Relaxed surfaces of Li3Ir2Al3 (R3m)

Miller indices refer to the conventional cell with roughly a = 4.3 Å, c = 20.9 Å. A slab's termination, or an adsorbate's site, needn't be the most stable one. Unless it was free, the lattice is the bulk crystal's, which may come from another functional.

A (0001) slab with C added as an adsorbate (18 Al, 1 C, 12 Ir and 18 Li atoms), relaxed in RPBE with the first 36 atoms held:
49
Lattice="0 7.423 0 -6.4285 3.7115 0 0 0 27.5771" pbc="T T F"
Li 0 0 5.846
Li -2.143 3.712 5.846
Li -4.286 7.423 5.846
Al -2.143 1.237 6.992
Al -4.286 4.949 6.992
Al 0 4.949 6.992
Ir -4.286 2.474 7.686
Ir 0 2.474 7.686
Ir -2.143 6.186 7.686
Al 0 0 8.571
Al -2.143 3.712 8.571
Al -4.286 7.423 8.571
Li -2.143 1.237 9.517
Li -4.286 4.949 9.517
Li 0 4.949 9.517
Al -4.286 2.474 10.369
Al 0 2.474 10.369
Al -2.143 6.186 10.369
Ir 0 0 11.15
Ir -2.143 3.712 11.15
Ir -4.286 7.423 11.15
Li -2.143 1.237 12.143
Li -4.286 4.949 12.143
Li 0 4.949 12.143
Li -4.286 2.474 12.934
Li 0 2.474 12.934
Li -2.143 6.186 12.934
Al 0 0 13.841
Al -2.143 3.712 13.841
Al -4.286 7.423 13.841
Ir -2.143 1.237 14.806
Ir -4.286 4.949 14.806
Ir 0 4.949 14.806
Al -4.286 2.474 15.587
Al 0 2.474 15.587
Al -2.143 6.186 15.587
Li -2.104 3.662 16.514
Li -4.31 7.481 16.514
Li -0.038 7.401 16.614
Al -4.123 5.043 17.281
Al -0.029 4.798 17.537
Al -2.288 8.711 17.537
Ir -2.111 6.204 18.021
Ir -4.531 2.658 18.16
Ir -6.392 5.882 18.16
C -5.44 4.282 18.709
Li -2.196 3.688 19.225
Li -4.333 7.389 19.225
Li -0.516 7.125 19.778

A (0001) slab with CH3 added as an adsorbate (18 Al, 1 C, 3 H, 12 Ir and 18 Li atoms), relaxed in RPBE with the first 36 atoms held:
52
Lattice="0 7.423 0 -6.4285 3.7115 0 0 0 27.5771" pbc="T T F"
Li 0 0 5.799
Li -2.143 3.712 5.799
Li -4.286 7.423 5.799
Ir -4.286 2.474 7.056
Ir 0 2.474 7.056
Ir -2.143 6.186 7.056
Al -2.143 1.237 7.529
Al -4.286 4.949 7.529
Al 0 4.949 7.529
Li 0 0 8.507
Li -2.143 3.712 8.507
Li -4.286 7.423 8.507
Al -4.286 2.474 9.49
Al 0 2.474 9.49
Al -2.143 6.186 9.49
Ir -2.143 1.237 10.271
Ir -4.286 4.949 10.271
Ir 0 4.949 10.271
Al 0 0 11.236
Al -2.143 3.712 11.236
Al -4.286 7.423 11.236
Li -4.286 2.474 12.143
Li 0 2.474 12.143
Li -2.143 6.186 12.143
Li -2.143 1.237 12.934
Li -4.286 4.949 12.934
Li 0 4.949 12.934
Ir 0 0 13.928
Ir -2.143 3.712 13.928
Ir -4.286 7.423 13.928
Al -4.286 2.474 14.708
Al 0 2.474 14.708
Al -2.143 6.186 14.708
Li -2.143 1.237 15.56
Li -4.286 4.949 15.56
Li 0 4.949 15.56
Al -6.415 3.719 16.541
Al -2.157 3.719 16.54
Al -4.286 7.407 16.54
Ir -0.005 2.477 17.338
Ir -2.139 6.188 17.338
Ir -4.285 9.892 17.338
Al -2.142 1.237 18.068
Al 0 4.949 18.068
Al -4.285 4.949 18.215
Li -2.168 3.727 19.248
Li -4.286 7.391 19.249
Li -6.398 3.729 19.251
C -4.289 4.943 20.359
H -5.16 4.442 20.833
H -3.421 4.439 20.833
H -4.288 5.947 20.833

A (0001) slab with CH3 added as an adsorbate (18 Al, 1 C, 3 H, 12 Ir and 18 Li atoms), relaxed in RPBE with the first 36 atoms held:
52
Lattice="0 7.423 0 -6.4285 3.7115 0 0 0 27.5771" pbc="T T F"
Li 0 0 5.846
Li -2.143 3.712 5.846
Li -4.286 7.423 5.846
Al -2.143 1.237 6.992
Al -4.286 4.949 6.992
Al 0 4.949 6.992
Ir -4.286 2.474 7.686
Ir 0 2.474 7.686
Ir -2.143 6.186 7.686
Al 0 0 8.571
Al -2.143 3.712 8.571
Al -4.286 7.423 8.571
Li -2.143 1.237 9.517
Li -4.286 4.949 9.517
Li 0 4.949 9.517
Al -4.286 2.474 10.369
Al 0 2.474 10.369
Al -2.143 6.186 10.369
Ir 0 0 11.15
Ir -2.143 3.712 11.15
Ir -4.286 7.423 11.15
Li -2.143 1.237 12.143
Li -4.286 4.949 12.143
Li 0 4.949 12.143
Li -4.286 2.474 12.934
Li 0 2.474 12.934
Li -2.143 6.186 12.934
Al 0 0 13.841
Al -2.143 3.712 13.841
Al -4.286 7.423 13.841
Ir -2.143 1.237 14.806
Ir -4.286 4.949 14.806
Ir 0 4.949 14.806
Al -4.286 2.474 15.587
Al 0 2.474 15.587
Al -2.143 6.186 15.587
Li -6.416 3.705 16.572
Li -2.152 3.706 16.574
Li -4.285 7.434 16.573
Al -2.16 1.248 17.527
Al -4.284 4.924 17.53
Al -6.407 8.673 17.529
Ir -6.426 6.186 18.013
Ir -2.141 6.186 18.013
Ir -4.283 2.473 18.176
Li -6.402 3.697 19.298
Li -2.17 3.693 19.304
Li -4.283 7.457 19.303
C -4.26 2.46 20.408
H -3.384 9.368 20.849
H -4.25 3.47 20.863
H -5.138 9.384 20.863

A (0001) slab (6 Al, 4 Ir and 6 Li atoms), relaxed in r2SCAN with the first 6 atoms held:
16
Lattice="4.2275 0 0 -2.1137 3.6611 0 0 0 27.3935" pbc="T T F"
Al 0 2.441 11.556
Ir 0 0 12.332
Li 2.114 1.22 13.307
Li 0 2.441 14.086
Al 0 0 14.984
Ir 2.114 1.22 15.93
Li 0 0 7.098
Al 2.114 1.22 8.286
Ir 0 2.441 8.929
Al 0 0 9.797
Li 2.114 1.22 10.825
Al 0 2.441 16.673
Li 0 0 17.669
Al 2.114 1.22 18.628
Ir 0 2.441 19.082
Li 0 0 20.369

A (01-12) slab (9 Al, 6 Ir and 9 Li atoms), relaxed in r2SCAN with the first 8 atoms held:
24
Lattice="4.2275 0 0 0 7.3438 0 0 0 23.8414" pbc="T T F"
Li 0 0.009 10.636
Al 2.114 3.615 10.613
Ir 0 2.483 11.508
Ir 2.114 6.028 11.463
Al 2.114 1.185 12.344
Al 0 4.891 12.356
Li 2.114 3.694 13.228
Li 0 7.277 13.197
Li 2.114 1.096 6.879
Al 0 4.887 7.326
Ir 2.114 3.701 8.153
Ir 0 7.222 8.188
Al 0 2.384 8.668
Al 2.114 6.097 8.858
Li 2.114 1.168 9.662
Li 0 4.914 9.851
Al 0 2.422 14.054
Li 2.114 6.117 14.094
Ir 2.114 1.261 14.975
Ir 0 4.818 15.008
Al 0 7.308 15.631
Al 2.114 3.668 15.662
Li 0 2.401 16.805
Li 2.114 6.119 16.762
